Relaxed structures: Fm-3m Ac(111) on R-3c AlF3(01-12)

5 cells of Ac(111) on 3 of AlF3(01-12), with [1-21] along [20-2-1]; the film is strained by +4.8% and −1.0% in the plane and −0.9% along its normal. The learned potential PET-MAD placed the film on the substrate, for up to three pairs of terminations. DFT then relaxed up to 6 Å on each side of the interface, with the rest of the substrate held and the rest of the film rigid, and the same atoms of each slab alone.

The strained slab of Fm-3m Ac(111) alone (Ac20), relaxed in r2SCAN+rVV10:
20
Lattice="4.7951 4.9969 0 -9.5902 4.9969 0 0 0 22.4" pbc="T T F"
Ac -2.036 3.837 6.439
Ac 1.799 4.834 6.437
Ac -8.749 5.837 6.441
Ac -4.913 6.833 6.436
Ac -1.078 7.834 6.439
Ac -3.629 2.083 9.509
Ac 0.205 3.086 9.512
Ac -6.505 5.083 9.511
Ac -2.673 6.082 9.51
Ac -5.549 9.077 9.508
Ac -1.354 1.216 12.798
Ac -4.232 4.214 12.798
Ac -0.395 5.213 12.798
Ac -7.109 7.212 12.798
Ac -3.272 8.212 12.798
Ac -1.989 3.423 15.863
Ac 1.847 4.422 15.863
Ac -8.702 5.421 15.863
Ac -4.866 6.421 15.863
Ac -1.03 7.42 15.863
